Relaxed crystal structures

Yb2O2(CN2) (P-3m1), relaxed in r2SCAN:
{"group": "P-3m1", "cell": {"a": 3.638, "c": 8.073}, "sites": [["Yb", "2d", "1/3", "2/3", 0.3226], ["C", "1a", 0, 0, 0], ["O", "2d", "1/3", "2/3", 0.6025], ["N", "2c", 0, 0, 0.1519]]}

V5CN4 (R3m), relaxed in r2SCAN:
{"group": "R3m", "cell": {"a": 2.776, "c": 38.796}, "sites": [["V", "3a", 0, 0, 0], ["V", "3a", 0, 0, 0.0676], ["V", "3a", 0, 0, 0.1353], ["V", "3a", 0, 0, 0.203], ["V", "3a", 0, 0, 0.2713], ["N", "3a", 0, 0, 0.368], ["N", "3a", 0, 0, 0.4347], ["N", "3a", 0, 0, 0.5022], ["N", "3a", 0, 0, 0.5689], ["C", "3a", 0, 0, 0.6356]]}

V5CN4 (P-6m2), relaxed in r2SCAN:
{"group": "P-6m2", "cell": {"a": 2.747, "c": 13.19}, "sites": [["V", "2g", 0, 0, 0.0999], ["V", "2g", 0, 0, 0.3004], ["V", "1b", 0, 0, 0.5], ["C", "1c", "1/3", "2/3", 0], ["N", "2h", "1/3", "2/3", 0.2028], ["N", "2h", "1/3", "2/3", 0.4006]]}

CrV4CN4 (Amm2), relaxed in r2SCAN:
{"group": "Amm2", "cell": {"a": 2.626, "b": 2.723, "c": 23.595}, "sites": [["Cr", "2a", 0, 0, 0], ["V", "2a", 0, 0, 0.1986], ["V", "2a", 0, 0, 0.3994], ["V", "2a", 0, 0, 0.5984], ["V", "2a", 0, 0, 0.7988], ["N", "2b", 0.5, 0, 0.0657], ["N", "2b", 0.5, 0, 0.2653], ["C", "2b", 0.5, 0, 0.4672], ["N", "2b", 0.5, 0, 0.6651], ["N", "2b", 0.5, 0, 0.8657]]}

Ti4CO2N (R-3m), relaxed in r2SCAN:
{"group": "R-3m", "cell": {"a": 3.018, "c": 29.928}, "sites": [["Ti", "6c", 0, 0, 0.1299], ["Ti", "6c", 0, 0, 0.3715], ["C", "3a", 0, 0, 0], ["N", "3b", 0, 0, 0.5], ["O", "6c", 0, 0, 0.2483]]}

Cr2Ti2CN3 (P4/mmm), relaxed in r2SCAN:
{"group": "P4/mmm", "cell": {"a": 4.213, "c": 4.193}, "sites": [["Cr", "1a", 0, 0, 0], ["Cr", "1c", 0.5, 0.5, 0], ["Ti", "2e", 0, 0.5, 0.5], ["N", "2f", 0, 0.5, 0], ["N", "1b", 0, 0, 0.5], ["C", "1d", 0.5, 0.5, 0.5]]}

Cr2Ti3CN4 (Immm), relaxed in r2SCAN:
{"group": "Immm", "cell": {"a": 2.994, "b": 4.212, "c": 14.875}, "sites": [["Ti", "2a", 0, 0, 0], ["Cr", "4i", 0, 0, 0.2021], ["Ti", "4i", 0, 0, 0.401], ["C", "2d", 0.5, 0, 0.5], ["N", "4j", 0.5, 0, 0.2964], ["N", "4j", 0.5, 0, 0.1033]]}

Cr2Ti2CN3 (Imm2), relaxed in r2SCAN:
{"group": "Imm2", "cell": {"a": 4.202, "b": 4.211, "c": 8.432}, "sites": [["Ti", "2a", 0, 0, 0], ["Ti", "2b", 0, 0.5, 0.2452], ["Cr", "2a", 0, 0, 0.4889], ["Cr", "2b", 0, 0.5, 0.74], ["C", "2a", 0, 0, 0.2456], ["N", "2a", 0, 0, 0.7438], ["N", "2b", 0, 0.5, 0.9925], ["N", "2b", 0, 0.5, 0.4967]]}

Cr2Ti2CN3 (R-3m), relaxed in r2SCAN:
{"group": "R-3m", "cell": {"a": 2.999, "c": 28.845}, "sites": [["Cr", "6c", 0, 0, 0.127], ["Ti", "6c", 0, 0, 0.3758], ["C", "3a", 0, 0, 0], ["N", "3b", 0, 0, 0.5], ["N", "6c", 0, 0, 0.2467]]}

Cr2Ti2CN3 (I4/mmm), relaxed in r2SCAN:
{"group": "I4/mmm", "cell": {"a": 4.21, "c": 8.397}, "sites": [["Ti", "4c", 0, 0.5, 0], ["Cr", "4e", 0, 0, 0.2468], ["C", "2a", 0, 0, 0], ["N", "2b", 0, 0, 0.5], ["N", "4d", 0, 0.5, 0.25]]}

Cr3Ti2CN4 (R-3m), relaxed in r2SCAN:
{"group": "R-3m", "cell": {"a": 2.996, "c": 35.781}, "sites": [["Cr", "6c", 0, 0, 0.1024], ["Cr", "3b", 0, 0, 0.5], ["Ti", "6c", 0, 0, 0.2991], ["C", "3a", 0, 0, 0], ["N", "6c", 0, 0, 0.1988], ["N", "6c", 0, 0, 0.4032]]}
